Relaxed point defects in RbGa3O5 (Pbcm)

Each is one defect in a periodic cell, named by the atoms that it adds and removes. Nearby atoms may have rearranged, and its site needn't be the most stable one. Unless it was free, the lattice is the bulk crystal's, which may come from another functional.

One interstitial H atom (Ga48HO80Rb16, charge +1), loosely relaxed in r2SCAN:
145
Lattice="-11.7588 0 0 -5.8794 10.4793 0 0 0 -14.1726" pbc="T T T"
O -6.517 0.367 -13.056
O -0.653 0.372 -13.106
O -11.112 2.987 -13.089
O -5.219 2.993 -13.103
O -12.395 5.607 -13.101
O -6.516 5.611 -13.109
O -11.117 8.222 -13.1
O -5.236 8.231 -13.1
O -9.578 0.517 -12.974
O -3.691 0.509 -12.98
O -8.049 3.148 -12.992
O -2.184 3.131 -12.983
O -3.672 5.76 -12.981
O -13.95 8.378 -12.983
O -8.08 8.367 -12.982
O -9.565 5.743 -12.949
Ga -7.973 1.351 -12.606
Ga -2.094 1.34 -12.472
Ga -9.666 3.952 -12.5
Ga -3.778 3.967 -12.473
Ga -13.827 6.584 -12.469
Ga -7.951 6.579 -12.47
Ga -15.557 9.194 -12.475
Ga -9.682 9.196 -12.468
Rb -10.959 1.287 -10.629
O -2.007 1.327 -10.629
Rb -4.97 1.361 -10.629
O -8.046 1.586 -10.629
H -8.641 2.442 -10.63
O -9.567 3.691 -10.629
Rb -12.654 3.971 -10.63
Rb -6.675 4.046 -10.629
O -3.864 3.962 -10.629
O -13.695 6.595 -10.629
Rb -10.838 6.583 -10.629
O -7.845 6.555 -10.629
Rb -4.919 6.626 -10.629
O -15.636 9.23 -10.629
Rb -12.694 9.246 -10.63
O -9.818 9.184 -10.63
Rb -6.825 9.179 -10.629
Ga -2.093 1.34 -8.786
Ga -9.666 3.952 -8.759
Ga -3.778 3.967 -8.786
Ga -13.827 6.584 -8.789
Ga -7.95 6.579 -8.788
Ga -15.556 9.194 -8.784
Ga -9.681 9.196 -8.791
Ga -7.972 1.351 -8.653
O -9.577 0.516 -8.285
O -3.691 0.509 -8.279
O -8.049 3.148 -8.267
O -2.183 3.131 -8.275
O -9.564 5.743 -8.31
O -3.672 5.76 -8.277
O -13.95 8.378 -8.276
O -8.08 8.367 -8.277
O -6.516 0.366 -8.203
O -0.652 0.372 -8.153
O -11.112 2.988 -8.169
O -5.218 2.994 -8.156
O -12.394 5.607 -8.158
O -11.117 8.222 -8.159
O -5.235 8.231 -8.159
O -6.515 5.611 -8.15
Ga -10.994 1.307 -7.077
Ga -5.08 1.311 -7.085
Ga -12.537 3.932 -7.086
Ga -6.634 3.936 -7.073
Ga -10.978 6.545 -7.084
Ga -5.092 6.55 -7.084
Ga -12.533 9.155 -7.086
Ga -6.665 9.168 -7.086
O -12.403 2.249 -6.023
O -6.529 2.228 -6.046
O -11.098 4.858 -6.034
O -5.22 4.865 -6.019
O -12.405 7.481 -6.021
O -6.524 7.487 -6.025
O -16.991 10.104 -6.025
O -11.116 10.103 -6.039
O -9.554 2.105 -5.911
O -3.678 2.105 -5.896
O -13.948 4.726 -5.899
O -8.067 4.725 -5.9
O -15.441 7.348 -5.9
O -9.562 7.341 -5.906
O -13.955 9.97 -5.916
O -8.08 9.963 -5.897
Ga -7.96 1.273 -5.372
Ga -2.078 1.273 -5.38
Ga -9.665 3.894 -5.379
Ga -3.784 3.895 -5.378
Ga -13.843 6.516 -5.38
Ga -7.959 6.518 -5.381
Ga -15.554 9.137 -5.382
Ga -9.68 9.132 -5.383
Rb -10.846 1.265 -3.543
O -7.833 1.291 -3.543
Rb -4.959 1.262 -3.543
O -1.96 1.287 -3.543
Rb -12.668 3.889 -3.543
O -9.785 3.892 -3.543
Rb -6.783 3.891 -3.543
O -3.909 3.901 -3.543
O -13.727 6.526 -3.543
Rb -10.843 6.5 -3.543
O -7.849 6.525 -3.543
Rb -4.962 6.508 -3.543
Rb -12.676 9.124 -3.543
O -9.804 9.139 -3.543
Rb -6.792 9.126 -3.543
O -15.658 9.155 -3.543
Ga -7.96 1.273 -1.714
Ga -2.078 1.273 -1.706
Ga -9.665 3.894 -1.708
Ga -3.784 3.895 -1.708
Ga -13.843 6.516 -1.706
Ga -7.959 6.518 -1.705
Ga -15.553 9.137 -1.704
Ga -9.68 9.132 -1.704
O -9.554 2.105 -1.175
O -3.678 2.105 -1.189
O -13.947 4.726 -1.187
O -8.067 4.725 -1.186
O -15.44 7.349 -1.186
O -9.562 7.341 -1.18
O -13.955 9.97 -1.17
O -8.08 9.963 -1.189
O -12.402 2.249 -1.063
O -11.097 4.858 -1.052
O -5.22 4.865 -1.067
O -12.405 7.482 -1.065
O -6.524 7.487 -1.061
O -16.99 10.104 -1.061
O -6.529 2.228 -1.04
O -11.115 10.103 -1.047
Ga -10.994 1.307 -0.009
Ga -5.08 1.311 -0.001
Ga -12.537 3.931 0
Ga -6.634 3.937 -0.013
Ga -10.978 6.544 -0.002
Ga -5.092 6.551 -0.002
Ga -12.533 9.155 -0.001
Ga -6.665 9.168 0

One interstitial H atom (Ga48HO80Rb16, charge -1), loosely relaxed in r2SCAN:
145
Lattice="-11.7588 0 0 -5.8794 10.4793 0 0 0 -14.1726" pbc="T T T"
Ga -5.089 1.282 -14.159
Ga -6.676 3.952 -14.165
O -11.153 8.238 -13.156
O -6.531 0.372 -13.115
O -0.623 0.404 -13.135
O -11.122 2.989 -13.115
O -5.232 2.989 -13.105
O -12.427 5.601 -13.111
O -9.554 5.657 -13.118
O -6.605 5.666 -13.144
O -5.185 8.244 -13.148
O -7.94 8.455 -13.136
O -3.693 0.426 -12.983
O -9.555 0.521 -12.99
O -8.067 3.122 -12.982
O -2.208 3.099 -13.001
O -3.693 5.74 -12.997
O -13.95 8.372 -12.99
Ga -7.954 1.34 -12.474
Ga -2.113 1.289 -12.493
Ga -9.675 3.946 -12.483
Ga -3.79 3.951 -12.477
Ga -13.856 6.582 -12.484
Ga -15.54 9.21 -12.477
Ga -8.075 6.673 -12.414
Ga -9.624 9.042 -12.4
H -9.329 7.537 -11.747
Rb -12.699 3.944 -10.656
Rb -4.931 6.593 -10.652
Rb -6.8 9.195 -10.664
Rb -10.849 1.349 -10.645
O -7.859 1.33 -10.631
O -1.952 1.338 -10.644
Rb -4.97 1.379 -10.642
O -9.802 3.96 -10.639
Rb -6.769 3.962 -10.65
O -3.884 3.958 -10.63
Rb -10.958 6.533 -10.564
O -7.635 6.479 -10.581
O -13.757 6.576 -10.635
O -15.678 9.207 -10.635
Rb -12.66 9.222 -10.649
O -9.858 9.402 -10.56
Ga -7.963 1.344 -8.796
Ga -2.089 1.336 -8.811
Ga -9.668 3.964 -8.802
Ga -3.794 3.96 -8.789
Ga -13.857 6.583 -8.794
Ga -7.945 6.579 -8.793
Ga -15.562 9.206 -8.799
Ga -9.688 9.221 -8.767
O -9.565 0.516 -8.278
O -8.072 3.134 -8.282
O -2.191 3.131 -8.281
O -3.687 5.748 -8.267
O -9.56 5.755 -8.28
O -13.959 8.376 -8.283
O -8.08 8.375 -8.277
O -6.529 0.376 -8.151
O -0.647 0.373 -8.161
O -3.671 0.533 -8.224
O -11.107 2.997 -8.157
O -5.232 8.232 -8.151
O -5.231 2.997 -8.146
O -12.42 5.616 -8.146
O -6.525 5.609 -8.103
O -11.118 8.227 -8.136
Ga -10.982 1.309 -7.093
Ga -5.101 1.312 -7.083
Ga -12.542 3.929 -7.093
Ga -6.66 3.934 -7.082
Ga -10.978 6.55 -7.082
Ga -5.105 6.545 -7.079
Ga -12.542 9.171 -7.089
Ga -6.665 9.17 -7.095
O -12.408 2.247 -6.035
O -6.533 2.247 -6.023
O -11.118 4.867 -6.027
O -5.233 4.864 -5.998
O -12.414 7.487 -6.02
O -6.527 7.495 -6.017
O -16.994 10.107 -6.026
O -11.12 10.105 -6.017
O -9.566 2.106 -5.901
O -3.697 2.11 -5.886
O -13.961 4.72 -5.898
O -8.083 4.723 -5.895
O -15.446 7.343 -5.903
O -9.565 7.346 -5.898
O -13.961 9.966 -5.902
O -8.082 9.967 -5.903
Ga -7.967 1.276 -5.381
Ga -2.09 1.281 -5.399
Ga -9.683 3.897 -5.383
Ga -3.799 3.895 -5.365
Ga -13.846 6.512 -5.387
Ga -7.962 6.516 -5.381
Ga -15.56 9.134 -5.389
Ga -9.681 9.137 -5.377
O -1.965 1.311 -3.567
O -13.734 6.517 -3.553
O -15.669 9.137 -3.553
Rb -6.792 9.131 -3.569
Rb -10.843 1.265 -3.539
O -7.85 1.284 -3.543
Rb -4.971 1.261 -3.533
Rb -12.672 3.894 -3.548
O -9.807 3.895 -3.55
Rb -6.797 3.887 -3.547
O -3.92 3.9 -3.53
Rb -10.841 6.51 -3.537
O -7.856 6.525 -3.548
Rb -4.97 6.503 -3.536
Rb -12.676 9.124 -3.545
O -9.799 9.145 -3.545
Ga -7.958 1.285 -1.696
Ga -2.079 1.294 -1.727
Ga -9.685 3.916 -1.705
Ga -3.811 3.89 -1.689
Ga -13.842 6.504 -1.711
Ga -7.943 6.525 -1.69
Ga -15.543 9.125 -1.711
Ga -9.662 9.144 -1.693
O -8.05 9.986 -1.262
O -9.558 2.122 -1.19
O -3.683 2.1 -1.184
O -13.965 4.715 -1.195
O -8.064 4.716 -1.238
O -15.434 7.338 -1.198
O -9.556 7.347 -1.204
O -6.469 7.5 -1.156
O -13.95 9.966 -1.196
O -6.521 2.25 -1.061
O -12.397 2.26 -1.095
O -11.147 4.867 -1.102
O -5.24 4.864 -1.058
O -12.408 7.476 -1.096
O -16.964 10.132 -1.1
O -11.118 10.113 -1.1
Ga -6.609 9.196 -0.06
Ga -10.974 1.324 -0.008
Ga -12.547 3.923 -0.008
Ga -10.981 6.543 -0.002
Ga -5.133 6.554 0.001
Ga -12.525 9.165 -0.013

One interstitial H atom (Ga48HO80Rb16, atomic moments summing to 0.8 μB), loosely relaxed in r2SCAN:
145
Lattice="-11.7588 0 0 -5.8794 10.4793 0 0 0 -14.1726" pbc="T T T"
O -6.526 0.373 -13.117
O -0.637 0.379 -13.131
O -11.114 2.994 -13.117
O -5.237 2.989 -13.113
O -12.419 5.61 -13.117
O -6.556 5.634 -13.126
O -11.118 8.228 -13.117
O -5.218 8.237 -13.135
O -8.03 8.399 -13.095
O -9.557 0.516 -12.995
O -3.684 0.489 -12.989
O -8.075 3.135 -12.991
O -2.202 3.122 -12.998
O -9.574 5.745 -12.996
O -3.693 5.746 -12.997
O -13.952 8.372 -12.993
Ga -7.958 1.345 -12.479
Ga -2.085 1.327 -12.489
Ga -9.677 3.961 -12.477
Ga -3.799 3.956 -12.478
Ga -13.856 6.58 -12.483
Ga -7.995 6.619 -12.475
Ga -15.551 9.205 -12.482
Ga -9.652 9.16 -12.489
H -9.039 7.773 -11.201
Rb -6.775 9.212 -10.653
O -7.845 1.337 -10.639
O -1.964 1.323 -10.646
Rb -10.837 1.356 -10.645
Rb -4.969 1.356 -10.643
Rb -12.698 3.946 -10.644
O -3.908 3.945 -10.636
O -9.797 3.954 -10.638
Rb -6.784 3.967 -10.641
Rb -10.943 6.537 -10.617
O -7.756 6.524 -10.61
O -13.757 6.569 -10.639
Rb -4.954 6.586 -10.645
O -15.67 9.197 -10.641
Rb -12.678 9.216 -10.641
O -9.828 9.262 -10.608
Ga -7.964 1.344 -8.8
Ga -2.084 1.339 -8.807
Ga -9.677 3.961 -8.799
Ga -3.802 3.957 -8.795
Ga -13.856 6.58 -8.797
Ga -7.961 6.576 -8.771
Ga -15.56 9.203 -8.8
Ga -9.688 9.211 -8.757
O -9.565 0.515 -8.285
O -3.686 0.525 -8.272
O -8.077 3.134 -8.283
O -2.199 3.128 -8.285
O -3.691 5.747 -8.278
O -9.573 5.757 -8.29
O -13.96 8.372 -8.284
O -8.078 8.376 -8.293
O -6.53 0.372 -8.158
O -0.647 0.37 -8.166
O -11.116 2.992 -8.161
O -5.239 2.99 -8.156
O -12.418 5.612 -8.158
O -11.123 8.226 -8.157
O -5.235 8.229 -8.161
O -6.525 5.606 -8.144
Ga -10.983 1.308 -7.095
Ga -5.107 1.311 -7.088
Ga -12.546 3.927 -7.095
Ga -6.663 3.927 -7.089
Ga -10.988 6.546 -7.09
Ga -5.102 6.544 -7.088
Ga -12.549 9.168 -7.092
Ga -6.661 9.17 -7.097
O -12.411 2.244 -6.037
O -6.533 2.245 -6.026
O -11.118 4.865 -6.031
O -5.239 4.862 -6.019
O -12.413 7.485 -6.028
O -6.533 7.486 -6.035
O -16.995 10.102 -6.032
O -11.115 10.1 -6.034
O -9.569 2.103 -5.906
O -3.693 2.104 -5.902
O -13.962 4.722 -5.904
O -8.084 4.725 -5.907
O -15.447 7.341 -5.906
O -9.565 7.344 -5.912
O -13.96 9.965 -5.906
O -8.083 9.965 -5.914
Ga -7.969 1.275 -5.386
Ga -2.089 1.277 -5.397
Ga -9.683 3.894 -5.39
Ga -3.802 3.893 -5.383
Ga -13.846 6.512 -5.388
Ga -7.965 6.514 -5.388
Ga -15.559 9.132 -5.393
Ga -9.679 9.133 -5.387
Rb -10.848 1.262 -3.55
O -1.97 1.294 -3.562
Rb -12.675 3.888 -3.555
O -9.799 3.9 -3.553
Rb -6.799 3.886 -3.551
O -13.727 6.523 -3.551
O -7.853 6.525 -3.553
O -15.673 9.138 -3.556
Rb -12.675 9.125 -3.553
O -9.799 9.139 -3.553
Rb -6.793 9.128 -3.569
O -7.851 1.284 -3.548
Rb -4.97 1.262 -3.547
O -3.92 3.899 -3.546
Rb -10.846 6.504 -3.549
Rb -4.968 6.501 -3.547
Ga -7.963 1.276 -1.708
Ga -2.081 1.285 -1.723
Ga -9.679 3.899 -1.714
Ga -3.802 3.893 -1.708
Ga -13.839 6.51 -1.712
Ga -7.955 6.519 -1.71
Ga -15.547 9.13 -1.719
Ga -9.668 9.136 -1.714
O -9.563 2.11 -1.197
O -3.685 2.102 -1.194
O -13.958 4.72 -1.2
O -8.078 4.726 -1.204
O -15.436 7.341 -1.199
O -9.561 7.344 -1.2
O -13.949 9.962 -1.199
O -8.064 9.973 -1.232
O -6.528 2.246 -1.071
O -12.402 2.252 -1.082
O -11.117 4.867 -1.077
O -5.237 4.861 -1.068
O -12.403 7.483 -1.077
O -6.498 7.487 -1.116
O -16.976 10.116 -1.09
O -11.108 10.102 -1.074
Ga -6.631 9.18 -0.05
Ga -10.975 1.316 -0.011
Ga -5.099 1.303 -0.007
Ga -12.542 3.929 -0.009
Ga -6.665 3.936 -0.004
Ga -10.982 6.545 -0.007
Ga -5.108 6.548 -0.012
Ga -12.534 9.168 -0.007
